Relaxed point defects in CsBaI3 (Cmcm)

Each is one defect in a periodic cell, named by the atoms that it adds and removes. Nearby atoms may have rearranged, and its site needn't be the most stable one. Unless it was free, the lattice is the bulk crystal's, which may come from another functional.

One I vacancy (Ba10Cs10I29, charge +1), relaxed in r2SCAN+rVV10:
49
Lattice="0 0 12.7679 -12.5678 -7.8826 0 12.5678 -7.8826 0" pbc="T T T"
Ba -12.562 -7.881 0.022
Ba -7.661 -7.897 0.007
I -2.463 -13.422 0.661
I 2.471 -13.421 0.664
I -5.052 -5.694 0.733
I 5.06 -5.695 0.722
Cs -4.985 -11.826 3.224
Cs 0.004 -11.751 3.215
Cs 4.988 -11.81 3.229
I -7.42 -8.945 3.201
I 7.421 -8.935 3.195
I -2.44 -8.837 3.176
I 2.431 -8.815 3.164
I 0.003 -1.217 3.169
Cs -2.643 -3.897 3.285
Cs 2.64 -3.908 3.279
I -0.002 -5.584 5.635
I -2.515 -13.456 5.692
I 2.523 -13.46 5.695
I -5.023 -5.583 5.774
I 5.025 -5.576 5.775
Ba 0.002 -15.718 6.305
Ba -7.521 -7.857 6.398
Ba -2.501 -7.856 6.444
Ba 2.506 -7.854 6.438
Ba 7.525 -7.85 6.396
I -2.526 -2.231 6.971
I 2.527 -2.235 6.967
I -5.008 -10.137 7.097
I 0.004 -10.149 7.069
I 5.015 -10.137 7.095
Cs 0 -3.72 9.393
Cs -2.489 -11.87 9.537
Cs 2.495 -11.877 9.532
Cs -4.933 -3.975 9.492
Cs 4.939 -3.965 9.495
I -0.001 -14.771 9.557
I -7.5 -6.78 9.6
I 7.503 -6.767 9.595
I -2.296 -6.697 9.661
I 2.307 -6.688 9.652
I -5.232 -10.311 12.049
I 5.238 -10.316 12.041
I 0.002 -10.014 12.069
I -2.426 -2.409 12.173
I 2.439 -2.404 12.167
Ba -2.806 -8.124 12.678
Ba 2.816 -8.125 12.663
Ba 7.672 -7.901 12.764

One I vacancy (Ba10Cs10I29, charge -1), relaxed in r2SCAN+rVV10:
49
Lattice="0 0 12.7679 -12.5678 -7.8826 0 12.5678 -7.8826 0" pbc="T T T"
Ba -0.001 -0.109 0.471
I -2.558 -13.479 0.617
I 2.551 -13.482 0.625
I -4.987 -5.595 0.713
I 0.001 -5.621 0.714
I 4.985 -5.599 0.714
Cs -5.02 -11.904 3.191
Cs -0.004 -11.903 3.184
Cs 5.026 -11.894 3.187
I -7.379 -8.978 3.186
I -2.525 -9.04 3.184
I 2.521 -9.04 3.185
I 7.398 -8.969 3.191
Cs -2.407 -3.736 3.193
Cs 2.411 -3.734 3.191
I -4.989 -5.598 5.665
I 0.002 -5.624 5.66
I 4.991 -5.603 5.662
I -2.558 -13.474 5.768
I 2.557 -13.471 5.754
Ba 0 -0.096 5.906
Ba -7.5 -7.872 6.378
Ba -2.499 -7.879 6.389
Ba 2.5 -7.878 6.393
Ba 7.502 -7.879 6.387
I -2.552 -2.258 6.989
I 2.56 -2.255 6.977
I -4.988 -10.15 7.133
I 0.002 -10.168 7.103
I 4.986 -10.152 7.139
I -0.001 -15.099 9.572
Cs -2.404 -12.062 9.576
Cs 2.403 -12.065 9.576
I -7.405 -6.767 9.569
I 7.408 -6.76 9.574
I -2.405 -6.648 9.566
I 2.415 -6.641 9.569
Cs -4.982 -3.872 9.57
Cs 4.983 -3.865 9.566
Cs 0.002 -3.636 9.577
I -0.002 -10.164 12.04
I -4.986 -10.146 12
I 4.982 -10.149 12.001
I -2.565 -2.258 12.159
I 2.566 -2.256 12.156
Ba -2.5 -7.872 12.745
Ba 2.497 -7.874 12.746
Ba -7.497 -7.871 12.763
Ba 7.496 -7.875 12.763

One Cs vacancy (Ba10Cs9I30, charge -1), relaxed in r2SCAN+rVV10:
49
Lattice="0 0 12.7679 -12.5678 -7.8826 0 12.5678 -7.8826 0" pbc="T T T"
Ba -7.521 -7.916 0.019
Ba 7.521 -7.918 0.02
Ba 0.001 -15.676 0.109
I -2.578 -13.478 0.552
I 2.58 -13.477 0.556
I 0.001 -5.596 0.622
I -5.056 -5.607 0.666
I 5.058 -5.606 0.668
Cs -4.831 -11.8 3.187
Cs 4.836 -11.795 3.188
I -7.525 -9.123 3.187
I 7.533 -9.124 3.189
I -2.541 -8.759 3.188
I 2.546 -8.758 3.189
Cs -2.531 -4.103 3.187
Cs 2.535 -4.103 3.186
I 0.006 -1.313 3.189
I -5.054 -5.605 5.712
I 5.059 -5.606 5.711
I -2.578 -13.475 5.824
I 2.585 -13.476 5.821
I 0.001 -5.594 5.752
Ba 0.002 -15.675 6.27
Ba -7.52 -7.917 6.357
Ba -2.49 -7.889 6.432
Ba 2.494 -7.886 6.433
Ba 7.524 -7.918 6.359
I -2.488 -2.245 7.032
I 2.493 -2.243 7.036
I -4.994 -10.164 7.106
I 4.995 -10.165 7.11
I 0.004 -10.082 7.333
I 0.001 -14.851 9.573
Cs -2.543 -11.98 9.57
Cs 2.543 -11.98 9.571
I -7.39 -6.86 9.573
I 7.39 -6.862 9.574
I -2.517 -6.608 9.573
I 2.519 -6.605 9.573
Cs -5.025 -3.859 9.575
Cs 5.028 -3.861 9.572
Cs 0.002 -3.789 9.575
I 0 -10.084 11.809
I -4.994 -10.165 12.04
I 4.995 -10.168 12.039
I -2.489 -2.244 12.115
I 2.493 -2.244 12.115
Ba -2.49 -7.892 12.712
Ba 2.494 -7.891 12.712

One Ba vacancy (Ba9Cs10I30, charge -2), relaxed in r2SCAN+rVV10:
49
Lattice="0 0 12.7679 -12.5678 -7.8826 0 12.5678 -7.8826 0" pbc="T T T"
Ba -7.737 -7.881 0.004
I -2.711 -13.257 0.562
I 2.713 -13.248 0.564
I -5.104 -5.742 0.827
I 0 -5.685 0.772
I 5.1 -5.743 0.825
Cs -0.001 -12.252 2.902
Cs -2.464 -3.793 3.113
Cs 2.462 -3.791 3.112
I -0.001 -0.878 3.11
Cs -5.032 -11.819 3.211
Cs 5.034 -11.811 3.217
I -2.366 -9.117 3.197
I 2.364 -9.115 3.199
I -7.445 -8.982 3.21
I 7.447 -8.972 3.207
I -0.001 -5.632 5.537
I -2.539 -13.47 5.716
I 2.54 -13.473 5.711
I -4.999 -5.624 5.654
I 4.998 -5.621 5.652
Ba -7.538 -7.885 6.384
Ba -2.479 -7.885 6.384
Ba 2.479 -7.883 6.386
Ba 7.537 -7.882 6.384
Ba -0.001 -0.001 6.379
I 2.537 -2.296 7.049
I -4.998 -10.144 7.118
I 5 -10.145 7.115
I -2.54 -2.295 7.054
I -0.001 -10.139 7.228
I -7.447 -6.793 9.561
I 7.446 -6.785 9.558
I -2.357 -6.641 9.566
I 2.358 -6.637 9.568
Cs -5.035 -3.954 9.554
Cs 5.032 -3.948 9.559
I 0 -14.893 9.651
Cs -2.46 -11.976 9.658
Cs 2.459 -11.978 9.657
Cs -0.002 -3.498 9.868
I -5.1 -10.022 11.948
I 5.099 -10.021 11.937
I -0.002 -10.073 11.99
I -2.72 -2.517 12.208
I 2.711 -2.51 12.208
Ba -2.557 -7.877 12.766
Ba 2.555 -7.881 12.765
Ba 7.733 -7.882 12.765

One Ba vacancy (Ba9Cs10I30, charge -1, atomic moments summing to 0.6 μB), relaxed in r2SCAN+rVV10:
49
Lattice="0 0 12.7679 -12.5678 -7.8826 0 12.5678 -7.8826 0" pbc="T T T"
Ba -7.65 -7.884 0.002
Ba 2.523 -7.88 0
Ba 7.651 -7.881 0.001
I -2.704 -13.289 0.577
I 2.714 -13.281 0.578
I 5.058 -5.655 0.766
I -5.055 -5.649 0.763
I -0.003 -5.645 0.756
Cs 0.002 -12.215 2.945
I 0.001 -0.73 3.033
Cs -5.023 -11.818 3.247
I -2.372 -9.116 3.192
I 2.368 -9.119 3.193
I -7.45 -8.939 3.204
I 7.457 -8.939 3.203
Cs -2.442 -3.758 3.158
Cs 2.441 -3.759 3.154
Cs 5.026 -11.813 3.254
I -0.004 -5.617 5.587
I -4.997 -5.632 5.663
I 4.996 -5.631 5.658
I -2.528 -13.479 5.75
I 2.53 -13.483 5.751
Ba -7.536 -7.885 6.386
Ba -2.475 -7.883 6.385
Ba 2.471 -7.88 6.384
Ba 7.533 -7.881 6.385
Ba -0.001 -0.002 6.379
I -2.53 -2.285 7.016
I 2.527 -2.288 7.011
I -4.996 -10.136 7.109
I 4.992 -10.133 7.106
I -0.001 -10.149 7.174
Cs -5.028 -3.951 9.515
Cs 5.023 -3.946 9.52
Cs -2.441 -12.007 9.615
Cs 2.439 -12.009 9.613
I -7.456 -6.827 9.567
I 7.447 -6.825 9.566
I -2.368 -6.641 9.574
I 2.367 -6.64 9.575
I -0.001 -15.039 9.724
Cs -0.001 -3.543 9.824
I -5.055 -10.11 12.006
I 0.001 -10.119 12.013
I 5.056 -10.114 12.006
I -2.716 -2.487 12.192
I 2.704 -2.475 12.193
Ba -2.524 -7.881 12.766

One interstitial I atom (Ba10Cs10I31, charge +1), relaxed in r2SCAN+rVV10:
51
Lattice="0 0 12.7679 -12.5678 -7.8826 0 12.5678 -7.8826 0" pbc="T T T"
Ba -2.595 -7.957 0.077
Ba -7.543 -7.785 0.076
Ba 7.431 -7.844 0.126
Ba -0.265 -15.443 0.184
I 2.24 -2.143 0.182
I 4.908 -5.546 0.6
I 2.472 -13.431 0.731
I -0.067 -5.662 0.677
I -5.026 -5.598 0.793
I -2.753 -13.3 0.877
Cs 4.987 -11.767 3.225
Cs -2.371 -3.886 3.2
Cs -5.202 -11.748 3.324
Cs 0.036 -11.707 3.303
I 7.579 -9.054 3.251
I -7.804 -9.001 3.301
I -2.592 -9.027 3.256
I 2.546 -8.79 3.261
I 0.294 -1.17 3.278
Cs 2.543 -4.346 3.357
I -4.864 -5.479 5.65
I -2.526 -13.493 5.687
I 2.552 -13.437 5.787
I 5.086 -5.696 5.848
I 0.075 -5.596 5.908
Ba 0.006 -15.66 6.426
Ba 7.616 -7.977 6.421
Ba -2.459 -7.861 6.403
Ba -7.341 -7.649 6.399
Ba 2.554 -7.963 6.533
I -5.021 -10.115 7.018
I 0.001 -10.179 7.119
I -2.373 -2.288 7.055
I 2.713 -2.187 7.095
I 5.078 -10.201 7.174
Cs 5.464 -4.331 9.476
Cs 2.493 -11.815 9.643
Cs -2.545 -11.727 9.587
I -2.879 -6.984 9.63
I 2.491 -6.652 9.636
I -7.455 -6.629 9.635
I -0.045 -14.615 9.661
I 7.966 -7.068 9.653
Cs -0.407 -4.237 9.699
Cs -4.968 -3.79 9.71
I 2.592 -2.047 10.104
I -0.064 -10.209 12.15
I -5.173 -10.149 12.125
I 4.988 -10.157 12.154
I -2.511 -2.187 12.291
Ba 2.441 -7.931 12.759

One interstitial I atom (Ba10Cs10I31, charge -1), loosely relaxed in r2SCAN+rVV10:
51
Lattice="0 0 12.7679 -12.5678 -7.8826 0 12.5678 -7.8826 0" pbc="T T T"
Ba -2.613 -7.903 0.004
Ba 7.644 -7.903 0.007
Ba -12.419 -7.942 0.222
Ba -7.67 -7.941 0.211
I 2.524 -13.231 0.264
I -2.433 -13.395 0.43
I -5.097 -5.503 0.418
I 5.088 -5.652 0.737
I -0.059 -5.647 0.723
I -10.03 -8.261 3.07
Cs 0.115 -12.111 3.152
Cs 4.914 -12.104 3.15
Cs -4.796 -11.897 3.155
I -2 -9.102 3.15
I 2.516 -9.107 3.152
I 7.051 -9.11 3.154
I -6.045 -8.455 3.196
I 11.105 -8.462 3.209
Cs 2.508 -4.071 3.15
Cs -2.729 -4.012 3.154
I -0.059 -5.631 5.604
I 5.08 -5.635 5.599
I -2.462 -13.372 5.935
I -5.084 -5.482 5.925
I 2.514 -13.305 5.991
Ba -12.487 -7.921 6.209
Ba -7.624 -7.925 6.183
Ba -2.603 -7.898 6.295
Ba 2.508 -7.881 6.343
Ba 7.62 -7.901 6.306
I 2.513 -2.399 6.942
I -5.062 -10.155 7.07
I -0.03 -10.067 7.138
I -2.482 -2.273 7.078
I 5.044 -10.064 7.152
Cs 2.51 -11.929 9.514
I -2.44 -6.815 9.536
I 7.471 -6.808 9.543
I 2.512 -6.672 9.531
Cs -0.021 -3.858 9.537
Cs 5.045 -3.861 9.531
I 0.009 -14.976 9.581
Cs -2.469 -11.919 9.566
I -7.549 -7.095 9.563
Cs -5.063 -4.043 9.562
I -0.023 -10.042 11.917
I 5.051 -10.033 11.908
I 2.521 -2.425 12.03
I -5.091 -10.169 12.067
I -2.437 -2.28 12.077
Ba 2.513 -7.873 12.724

One interstitial I atom (Ba10Cs10I31, charge -2, atomic moments summing to 0.3 μB), relaxed in r2SCAN+rVV10:
51
Lattice="0 0 12.7679 -12.5678 -7.8826 0 12.5678 -7.8826 0" pbc="T T T"
Ba -2.626 -7.902 0.011
Ba 7.658 -7.904 0.017
Ba -12.411 -7.941 0.217
Ba -7.674 -7.937 0.211
I 2.524 -13.233 0.289
I -2.426 -13.389 0.435
I -5.105 -5.498 0.427
I -0.061 -5.657 0.745
I 5.087 -5.66 0.751
I -1.996 -9.136 3.149
I -10.031 -8.267 3.111
Cs 0.114 -12.134 3.16
Cs 4.912 -12.123 3.157
Cs -4.797 -11.929 3.162
I 2.51 -9.129 3.157
I 7.042 -9.13 3.159
I -6.028 -8.49 3.181
I 11.092 -8.498 3.19
Cs 2.511 -4.078 3.161
Cs -2.735 -4.04 3.166
I -0.065 -5.658 5.569
I 5.083 -5.656 5.573
I -2.445 -13.374 5.911
I -5.102 -5.485 5.904
I 2.516 -13.268 5.989
Ba -7.659 -7.926 6.15
Ba -12.451 -7.921 6.173
Ba -2.626 -7.903 6.29
Ba 2.507 -7.879 6.349
Ba 7.641 -7.899 6.306
I 2.512 -2.414 6.977
I -5.077 -10.149 7.086
I -2.471 -2.265 7.091
I -0.034 -10.049 7.17
I 5.048 -10.04 7.187
Cs 2.512 -11.927 9.525
I -2.423 -6.787 9.535
I 2.507 -6.646 9.542
Cs -0.009 -3.825 9.536
Cs 5.038 -3.835 9.529
I 0.016 -14.955 9.569
Cs -2.482 -11.905 9.552
I -7.555 -7.077 9.557
I 7.463 -6.784 9.55
Cs -5.058 -4.032 9.551
I -0.024 -10.031 11.892
I 5.055 -10.025 11.888
I -5.088 -10.16 12.038
I 2.53 -2.415 12.044
I -2.439 -2.277 12.048
Ba 2.512 -7.873 12.731

One interstitial Cs atom (Ba10Cs11I30, charge +1), loosely relaxed in r2SCAN+rVV10:
51
Lattice="0 0 12.7679 -12.5678 -7.8826 0 12.5678 -7.8826 0" pbc="T T T"
I 5.061 -5.817 0.419
I -2.658 -13.511 0.482
I -0.01 -5.817 0.458
I -4.885 -5.647 0.501
I 2.522 -13.795 0.983
Cs 2.541 -5.03 3.049
Cs -5.039 -11.967 3.123
I -2.386 -9.134 3.136
I 2.539 -9.099 3.101
I 7.408 -9.12 3.125
Cs -2.478 -4.059 3.119
Cs -0.091 -12.006 3.185
Cs 5.136 -12.011 3.178
I -6.545 -8.484 3.233
I 11.558 -8.441 3.242
Cs -10.066 -9.066 3.341
I 2.528 -13.708 5.543
I 0.033 -5.73 5.717
I 5.039 -5.733 5.742
I -4.855 -5.562 5.837
I -2.661 -13.436 5.851
Ba 2.531 -8.104 6.344
Ba 7.558 -8.052 6.319
Ba -2.489 -8.035 6.32
Ba -7.365 -7.811 6.531
Ba 12.417 -7.806 6.542
I 5.057 -10.357 6.956
I 0.002 -10.349 6.954
I 2.529 -2.211 6.992
I -5.067 -10.219 7.104
I -2.437 -2.359 7.111
Cs -2.576 -11.901 9.546
Cs 2.527 -11.678 9.48
I -2.438 -6.965 9.519
I 7.537 -6.963 9.509
I 2.528 -6.935 9.481
Cs 0.067 -4.083 9.545
Cs 5.003 -4.1 9.518
Cs -4.929 -4.045 9.547
I 0.163 -14.519 9.646
I -7.681 -6.642 9.637
I -5.103 -10.292 12.01
I -2.418 -2.417 12.029
I -0.001 -10.422 12.081
I 5.047 -10.42 12.075
I 2.506 -2.357 12.482
Ba 2.52 -8.164 12.604
Ba -2.516 -8.106 12.698
Ba 7.559 -8.107 12.683
Ba -7.411 -7.909 12.714
Ba 12.438 -7.891 12.723

One interstitial Cs atom (Ba10Cs11I30, charge +2, atomic moments summing to 0.6 μB), relaxed in r2SCAN+rVV10:
51
Lattice="0 0 12.7679 -12.5678 -7.8826 0 12.5678 -7.8826 0" pbc="T T T"
I 5.052 -5.826 0.431
I 0 -5.835 0.464
I -2.647 -13.545 0.583
I -4.881 -5.675 0.581
I 2.525 -13.785 0.956
Cs -5.103 -11.967 3.124
I -2.505 -9.109 3.142
I 2.544 -9.07 3.102
I 7.537 -9.095 3.129
Cs 2.54 -5.027 3.066
Cs -2.424 -4.076 3.125
Cs -0.058 -11.929 3.172
Cs 5.112 -11.948 3.17
I -6.545 -8.368 3.237
I 11.563 -8.339 3.241
Cs -10.062 -9.008 3.311
I 2.524 -13.721 5.548
I 0.025 -5.745 5.749
I -2.656 -13.483 5.755
I 5.037 -5.746 5.76
I -4.864 -5.608 5.764
Ba -2.464 -8.054 6.346
Ba 2.529 -8.116 6.348
Ba 7.52 -8.068 6.342
Ba -7.385 -7.835 6.572
Ba 12.434 -7.835 6.581
I 0 -10.38 6.929
I 5.056 -10.39 6.925
I 2.526 -2.25 6.931
I -5.049 -10.272 7.05
I -2.463 -2.397 7.057
Cs -2.563 -11.85 9.543
Cs 2.523 -11.648 9.483
I 2.528 -6.964 9.487
I -2.531 -6.935 9.522
I 7.618 -6.925 9.508
Cs 0.052 -4.116 9.543
Cs 5.008 -4.122 9.533
Cs -4.94 -3.998 9.543
I 0.142 -14.469 9.64
I -7.673 -6.603 9.636
I -0.006 -10.445 12.108
I 5.06 -10.445 12.098
I -5.081 -10.323 12.061
I -2.436 -2.444 12.067
I 2.517 -2.375 12.498
Ba 2.525 -8.177 12.607
Ba -2.487 -8.112 12.683
Ba 7.535 -8.111 12.665
Ba -7.418 -7.917 12.674
Ba 12.459 -7.907 12.674

One interstitial Ba atom (Ba11Cs10I30, charge +2), relaxed in r2SCAN+rVV10:
51
Lattice="0 0 12.7679 -12.5678 -7.8826 0 12.5678 -7.8826 0" pbc="T T T"
Ba -2.534 -7.939 0.003
Ba 0.02 -0.06 0.008
I 5.024 -10.009 0.134
I 2.506 -13.512 0.529
I -5.021 -5.629 0.526
I -2.392 -13.39 0.596
I -0.122 -5.506 0.591
I 5.03 -5.701 0.87
Cs 0.061 -11.895 3.193
Cs -4.922 -11.732 3.188
I -2.456 -8.979 3.19
I -7.538 -8.855 3.193
I 1.693 -8.462 3.189
I 8.356 -8.48 3.189
Ba 5.025 -8.287 3.187
Cs -7.539 -4.764 3.192
Cs -2.572 -4.028 3.191
Cs 2.414 -3.854 3.19
I -0.062 -1.113 3.193
I 5.029 -5.698 5.498
I -2.392 -13.389 5.784
I -0.125 -5.504 5.792
I 2.511 -13.51 5.856
I -5.022 -5.628 5.86
I 5.02 -10.004 6.241
Ba -7.54 -7.959 6.44
Ba -2.534 -7.94 6.377
Ba 0.022 -0.056 6.376
Ba 7.766 -7.751 6.549
Ba 2.287 -7.747 6.549
I -5.029 -10.248 6.978
I 2.518 -2.365 6.983
I 0.026 -10.178 7.088
I -2.538 -2.294 7.094
I -0.256 -14.808 9.577
Cs 2.358 -12.031 9.578
Cs -2.526 -11.759 9.574
I -2.255 -6.923 9.574
I -7.54 -6.773 9.577
I 2.833 -6.493 9.573
I 7.225 -6.496 9.573
Cs -4.869 -4.149 9.575
Cs 0.016 -3.873 9.576
Cs 5.023 -3.534 9.577
I 0.024 -10.179 12.059
I -2.538 -2.297 12.06
I -5.027 -10.246 12.172
I 2.52 -2.366 12.169
Ba 2.287 -7.75 12.596
Ba 7.766 -7.752 12.596
Ba -7.54 -7.959 12.714

One interstitial Ba atom (Ba11Cs10I30, charge +1, atomic moments summing to 0.4 μB), relaxed in r2SCAN+rVV10:
51
Lattice="0 0 12.7679 -12.5678 -7.8826 0 12.5678 -7.8826 0" pbc="T T T"
Ba -0.02 -0.056 0.002
I 5.027 -10.023 0.118
I 2.495 -13.539 0.56
I -2.394 -13.362 0.575
I -5.01 -5.654 0.559
I -0.118 -5.484 0.576
I 5.022 -5.601 0.785
Cs 5.029 -12.557 3.191
Cs 0.047 -11.871 3.19
Cs -4.93 -11.782 3.186
I -2.527 -8.994 3.191
I -7.542 -8.902 3.192
I 1.633 -8.492 3.19
I 8.423 -8.487 3.191
Ba 5.027 -8.152 3.19
Cs -2.563 -3.994 3.191
Cs 2.413 -3.903 3.187
I 0.009 -1.115 3.192
I 5.024 -5.602 5.591
I 2.495 -13.54 5.825
I -2.389 -13.362 5.806
I -5.008 -5.655 5.825
I -0.12 -5.485 5.802
I 5.029 -10.021 6.264
Ba -7.539 -7.967 6.438
Ba -2.496 -7.939 6.384
Ba 2.349 -7.772 6.441
Ba 7.706 -7.765 6.44
Ba -0.017 -0.058 6.381
I -5.019 -10.228 7.026
I 2.509 -2.346 7.021
I 0.03 -10.161 7.125
I -2.544 -2.276 7.123
I -0.117 -14.767 9.575
Cs 2.434 -11.935 9.578
Cs -2.522 -11.815 9.574
I -2.383 -6.869 9.575
I -7.54 -6.766 9.576
I 2.713 -6.644 9.574
I 7.342 -6.641 9.575
Cs -4.946 -4.05 9.575
Cs 0.008 -3.92 9.573
Cs 5.028 -3.735 9.578
I 0.027 -10.163 12.026
I -2.541 -2.279 12.024
I -5.018 -10.223 12.123
I 2.506 -2.341 12.126
Ba -7.54 -7.966 12.714
Ba 2.349 -7.774 12.706
Ba 7.704 -7.769 12.708
Ba -2.496 -7.935 12.766

I in place of one Cs atom (Ba10Cs9I31, charge +2), relaxed in r2SCAN+rVV10:
50
Lattice="0 0 12.7679 -12.5678 -7.8826 0 12.5678 -7.8826 0" pbc="T T T"
Ba 0.003 -15.567 0.005
Ba -2.466 -7.934 0.043
Ba 2.475 -7.931 0.037
I -2.564 -13.396 0.648
I -4.93 -5.646 0.636
I 4.94 -5.649 0.64
I 2.568 -13.397 0.664
I 0.004 -5.707 0.862
Cs -5.194 -11.866 3.044
Cs 5.208 -11.874 3.045
Cs -2.553 -3.806 3.102
Cs 2.556 -3.807 3.108
I 0.006 -1.102 3.137
I -7.532 -8.771 3.162
I 7.55 -8.759 3.165
I -2.083 -9.534 3.298
I 2.109 -9.534 3.297
I 0.012 -11.55 3.975
I -2.066 -13.354 4.928
I 2.085 -13.342 4.967
I -0.003 -5.671 5.468
I -4.948 -5.722 5.569
I 4.952 -5.724 5.56
Ba 7.223 -8.15 6.429
Ba -7.227 -8.145 6.423
Ba -0.002 -0.18 6.355
Ba -2.429 -7.856 6.508
Ba 2.429 -7.856 6.501
I -4.789 -10.411 6.94
I 4.788 -10.414 6.949
I -2.601 -2.257 7.02
I 2.599 -2.254 7.014
I 0 -10.013 7.571
I -7.554 -6.713 9.433
I 7.549 -6.711 9.435
I 0.004 -14.632 9.457
I -2.506 -6.7 9.663
I 2.524 -6.699 9.655
Cs -5.035 -3.884 9.691
Cs 5.039 -3.873 9.691
Cs 0.005 -3.819 9.674
Cs -2.528 -11.814 9.806
Cs 2.53 -11.815 9.806
I -2.476 -2.182 12.123
I 2.481 -2.185 12.129
I 0.006 -10.166 12.174
I -5.049 -10.127 12.209
I 5.055 -10.127 12.211
Ba -7.565 -7.795 12.667
Ba 7.569 -7.797 12.665

I in place of one Cs atom (Ba10Cs9I31, charge +4), relaxed in r2SCAN+rVV10:
50
Lattice="0 0 12.7679 -12.5678 -7.8826 0 12.5678 -7.8826 0" pbc="T T T"
Ba 7.338 -8.078 0.018
I -5.138 -5.578 0.633
I 5.06 -5.587 0.641
I -2.207 -13.322 0.919
I 2.036 -13.31 0.925
I -0.074 -5.486 0.941
I -0.079 -13.253 3.024
I 1.39 -9.358 3.023
I -0.029 -1.279 3.077
Cs -5.211 -11.821 3.171
I -1.303 -9.306 3.161
Cs -2.703 -3.827 3.237
Cs 2.672 -3.799 3.21
Cs 5.183 -11.956 3.294
I 7.512 -8.741 3.299
I -7.59 -8.62 3.272
I 1.994 -13.224 5.124
I -2.135 -13.258 5.162
I 0.03 -5.563 5.494
I 5.051 -5.623 5.749
I -4.995 -5.685 5.793
Ba 2.47 -7.807 6.311
Ba 0.002 -0.244 6.343
Ba -2.372 -7.784 6.445
Ba -7.29 -8.098 6.585
Ba 7.365 -8.005 6.582
I -4.717 -10.344 6.797
I 4.82 -10.308 6.865
I 0.05 -10.078 7.119
I -2.604 -2.295 7.057
I 2.613 -2.295 7.055
I 2.636 -6.701 9.442
I 0.038 -14.582 9.458
Cs 0.003 -3.916 9.482
Cs -2.408 -11.649 9.626
I -7.877 -6.696 9.622
I -2.591 -6.68 9.564
Cs -5.215 -3.965 9.57
Cs 5.22 -3.956 9.595
Cs 2.441 -11.587 9.681
I 7.857 -6.731 9.698
I -0.045 -9.898 11.966
I -2.678 -2.37 12.038
I 2.584 -2.359 12.039
I -4.84 -10.2 12.368
I 4.616 -10.192 12.649
Ba 2.374 -7.556 12.627
Ba -0.063 -0.297 12.552
Ba -7.469 -8.014 12.73
Ba -2.51 -7.66 12.727

I in place of one Cs atom (Ba10Cs9I31, charge +3, atomic moments summing to 0.6 μB), relaxed in r2SCAN+rVV10:
50
Lattice="0 0 12.7679 -12.5678 -7.8826 0 12.5678 -7.8826 0" pbc="T T T"
Ba -2.48 -7.76 0.062
Ba 2.436 -7.772 0.063
I -5.089 -5.613 0.719
I 5.053 -5.621 0.716
I -0.014 -5.457 0.703
I -2.179 -13.299 0.938
I 2.07 -13.272 0.953
I -0.056 -13.177 3.057
I -0.035 -1.222 3.115
Cs -5.134 -11.672 3.155
Cs 5.083 -11.735 3.194
I -1.65 -9.252 3.181
I 1.594 -9.258 3.179
I -7.681 -8.678 3.234
Cs -2.612 -3.901 3.208
Cs 2.587 -3.871 3.193
I 7.617 -8.764 3.251
I -2.115 -13.237 5.186
I 2.009 -13.21 5.164
I -5.054 -5.651 5.693
I 5.046 -5.627 5.675
I 0.004 -5.482 5.681
Ba -2.431 -7.813 6.324
Ba 2.445 -7.816 6.308
Ba -0.006 -0.222 6.402
Ba -7.339 -8.047 6.534
Ba 7.371 -7.993 6.524
I -4.832 -10.32 6.851
I 4.863 -10.287 6.867
I -2.601 -2.276 7.117
I 2.593 -2.278 7.108
I 0.001 -10.049 7.153
I 0.018 -14.5 9.491
Cs -0.004 -4.147 9.545
Cs -2.435 -11.537 9.622
Cs 2.43 -11.509 9.625
I 2.664 -6.962 9.566
I -2.685 -6.939 9.568
I -7.908 -6.663 9.59
I 7.897 -6.687 9.627
Cs 5.117 -4.056 9.589
Cs -5.142 -4.038 9.573
I -0.031 -9.99 12.033
I -2.641 -2.332 12.016
I 2.599 -2.309 12.019
I -4.931 -10.202 12.27
I 4.877 -10.234 12.327
Ba -0.033 -0.26 12.568
Ba -7.46 -7.956 12.711
Ba 7.415 -7.991 12.743

I in place of one Cs atom (Ba10Cs9I31, charge +1, atomic moments summing to 0.7 μB), relaxed in r2SCAN+rVV10:
50
Lattice="0 0 12.7679 -12.5678 -7.8826 0 12.5678 -7.8826 0" pbc="T T T"
Ba -0.012 -15.617 0.041
Ba -2.482 -7.928 0.032
I -2.591 -13.443 0.602
I 2.556 -13.439 0.612
I 4.943 -5.696 0.693
I -4.969 -5.647 0.656
I 0.021 -5.684 0.786
Cs -5.094 -11.847 3.029
Cs 5.079 -11.959 3.09
I -7.473 -8.912 3.104
I 7.478 -8.943 3.118
Cs -2.527 -3.887 3.128
Cs 2.526 -3.843 3.117
I -0.014 -1.131 3.171
I 2.081 -9.566 3.263
I -2.3 -9.232 3.274
I 0.029 -11.594 3.95
I -2.032 -13.313 5.052
I 4.97 -5.726 5.496
I -4.975 -5.621 5.624
I -0.009 -5.634 5.593
I 2.531 -13.432 5.714
Ba 7.368 -8.02 6.341
Ba -7.445 -7.935 6.313
Ba 2.442 -7.875 6.449
Ba 0.146 -0.094 6.358
Ba -2.509 -7.855 6.488
I -4.968 -10.263 6.984
I 4.932 -10.23 7.03
I 2.617 -2.339 7.011
I -2.52 -2.17 7.008
I -0.024 -9.929 7.595
I 7.532 -6.729 9.443
I -0.089 -14.696 9.513
I -7.477 -6.756 9.462
I 2.578 -6.701 9.621
Cs -5.017 -3.865 9.61
Cs 0.003 -3.858 9.616
Cs 5.045 -3.852 9.628
Cs 2.511 -11.899 9.68
Cs -2.553 -11.807 9.728
I -2.539 -6.689 9.654
I -0.012 -10.176 12.093
I 5.023 -10.164 12.12
I -5.049 -10.136 12.136
I -2.48 -2.228 12.109
I 2.472 -2.212 12.101
Ba 7.542 -7.854 12.662
Ba -7.564 -7.828 12.666
Ba 2.464 -7.964 12.763
